Relaxed surfaces of Cu2SiBeTe4 (I-4)

Miller indices refer to the conventional cell with roughly a = 5.8 Å, c = 11.6 Å. A slab's termination, or an adsorbate's site, needn't be the most stable one. Unless it was free, the lattice is the bulk crystal's, which may come from another functional.

A (101) slab (3 Be, 6 Cu, 3 Si and 12 Te atoms), relaxed in r2SCAN+rVV10 with the first 10 atoms held:
24
Lattice="5.864 0 0 -2.932 6.4489 0 0 0 29.2577" pbc="T T F"
Te 1.506 5.796 11.682
Cu 2.932 3.783 12.353
Te 1.419 1.809 12.947
Cu 0 6.341 13.659
Te -1.506 4.42 14.377
Si 0 2.45 14.964
Te 4.445 0.44 15.629
Be 2.932 5.008 16.27
Te 1.506 3.13 16.905
Cu 2.932 1.117 17.576
Te 0.924 4.352 7.432
Cu 2.893 5.552 8.126
Cu 2.617 3.013 8.735
Te 1.504 0.681 9.149
Si 0.054 5.116 9.706
Te -1.413 3.134 10.412
Be 0.009 1.215 11.056
Te -1.519 5.582 18.161
Cu 0.069 3.734 18.956
Te 4.424 1.758 19.514
Si 2.933 6.192 20.221
Be 2.55 2.165 20.892
Te 1.477 4.28 21.01
Te 1.424 0.483 22.095

A (100) slab (4 Be, 8 Cu, 4 Si and 16 Te atoms), relaxed in r2SCAN+rVV10:
32
Lattice="5.864 0 0 0 11.4877 0 0 0 25.9082" pbc="T T F"
Te 1.179 9.33 7.097
Te 5.005 7.301 7.308
Be 2.934 8.455 8.628
Si 0.57 5.525 8.729
Cu 0.46 10.963 8.826
Cu 2.176 3.906 8.93
Te 1.39 1.574 9.914
Te 4.255 10.077 9.929
Te 4.473 4.348 9.974
Te 1.626 7.268 10.252
Si 2.869 0.103 11.443
Be 5.771 2.886 11.415
Cu 5.819 8.747 11.462
Cu 3.058 5.701 11.593
Te 4.383 1.543 12.87
Te 1.398 4.299 12.916
Te 4.413 7.287 13.038
Te 1.534 10.043 12.992
Cu 5.738 11.444 14.316
Cu 2.977 3.003 14.446
Si 0.063 5.847 14.466
Be 3.026 8.63 14.493
Te 1.306 1.524 15.656
Te 4.323 10.092 15.934
Te 4.541 4.333 15.979
Te 1.542 7.318 15.995
Cu 0.756 9.649 16.978
Cu 2.472 5.219 17.082
Si 2.362 11.269 17.179
Be 5.862 2.711 17.28
Te 3.791 1.557 18.601
Te 1.753 3.586 18.811

A (101) slab (6 Be, 12 Cu, 6 Si and 24 Te atoms), relaxed in r2SCAN+rVV10 with the first 22 atoms held:
48
Lattice="5.864 0 0 0 12.8978 0 0 0 29.9288" pbc="T T F"
Te 1.506 5.796 11.682
Te 4.438 12.245 11.682
Cu 2.932 3.783 12.353
Cu 0 10.232 12.353
Te 1.419 1.809 12.947
Te 4.351 8.258 12.947
Cu 0 6.341 13.659
Cu 2.932 12.79 13.659
Te 4.358 4.42 14.377
Te 1.426 10.869 14.377
Si 0 2.45 14.964
Si 2.932 8.899 14.964
Te 4.445 0.44 15.629
Te 1.513 6.889 15.629
Be 2.932 5.008 16.27
Be 0 11.457 16.27
Te 1.506 3.13 16.905
Te 4.438 9.579 16.905
Cu 2.932 1.117 17.576
Cu 0 7.566 17.576
Te 4.351 5.592 18.17
Te 1.419 12.041 18.17
Te 1.206 4.568 7.566
Te 4.107 10.893 7.608
Cu 0.515 11.352 8.63
Cu 2.646 3.025 8.827
Cu 5.456 9.149 8.944
Te 1.485 0.716 9.109
Te 4.268 6.966 9.05
Si 0.067 5.139 9.641
Si 2.928 11.585 9.693
Te 4.504 3.139 10.453
Te 1.557 9.537 10.471
Be 0 1.209 11.005
Be 2.982 7.569 10.984
Cu 0.079 3.748 18.935
Cu 3.04 10.14 18.951
Te 4.394 1.801 19.536
Te 1.51 8.171 19.538
Si 2.951 6.148 20.225
Si 5.838 12.672 20.207
Cu 2.209 11.6 20.681
Be 2.562 2.227 20.937
Be 5.479 8.456 20.861
Te 1.438 4.292 21.042
Te 4.545 10.663 21.125
Te 4.329 6.895 22.147
Te 1.394 0.542 22.183

A (110) slab (3 Be, 6 Cu, 3 Si and 12 Te atoms), relaxed in r2SCAN+rVV10 with the first 8 atoms held:
24
Lattice="7.0842 0 0 -2.2301 6.724 0 0 0 24.6926" pbc="T T F"
Cu 0 0 11.338
Te 0.01 2.556 11.277
Si 2.427 3.362 11.338
Te 2.431 5.91 11.399
Be 3.542 0 13.411
Te 3.597 2.441 13.406
Cu -1.115 3.362 13.411
Te -0.988 5.903 13.416
Te 2.422 5.799 6.709
Te -0.233 2.51 7.192
Cu 1.986 3.566 7.738
Si 6.351 0.204 8.139
Cu 4.034 0.017 9.033
Te -0.905 5.931 9.233
Te 3.719 2.609 9.279
Be -1.065 3.507 9.265
Te 2.448 5.847 15.371
Si 7.069 0.023 15.486
Te 0.072 2.569 15.527
Cu 2.603 3.254 15.675
Cu 3.191 0.357 16.954
Be 5.495 3.49 16.983
Te -1.188 5.839 17.559
Te 3.594 2.609 17.92

A (102) slab (5 Be, 10 Cu, 5 Si and 20 Te atoms), relaxed in r2SCAN+rVV10 with the first 8 atoms held:
40
Lattice="5.864 0 0 0 16.4169 0 0 0 22.6017" pbc="T T F"
Te 4.351 5.979 11.233
Cu 0 3.934 11.298
Cu 0 8.038 11.298
Te 4.438 10.16 11.303
Be 0 12.143 11.298
Te 4.445 14.13 11.289
Si 0 16.247 11.298
Te 4.358 1.885 11.368
Te 4.487 1.728 6.776
Te 4.338 14.341 6.91
Te 4.106 10.099 7.044
Te 4.178 5.852 7.252
Cu 5.347 12.199 7.702
Be 5.474 16.177 7.72
Cu 5.316 8.027 7.77
Si 5.046 3.678 8.236
Cu 3.256 2.093 9.05
Cu 3.061 14.245 9.116
Te 1.497 3.975 9.241
Te 1.456 8.034 9.243
Si 2.895 10.158 9.217
Te 1.501 16.332 9.202
Be 2.864 6.106 9.255
Te 1.423 12.239 9.292
Te 1.541 8.149 13.35
Te 1.509 3.822 13.377
Si 2.899 5.95 13.353
Te 1.231 12.123 13.353
Te 1.513 16.192 13.38
Be 2.976 1.798 13.465
Cu 3.153 10.36 13.55
Cu 3.157 14.005 13.512
Si 4.783 12.092 14.497
Be 5.493 8.047 14.74
Cu 5.316 16.005 14.821
Cu 5.373 3.819 14.861
Te 4.339 6.062 15.423
Te 4.186 1.739 15.491
Te 4.413 9.917 15.767
Te 4.146 14.052 15.886
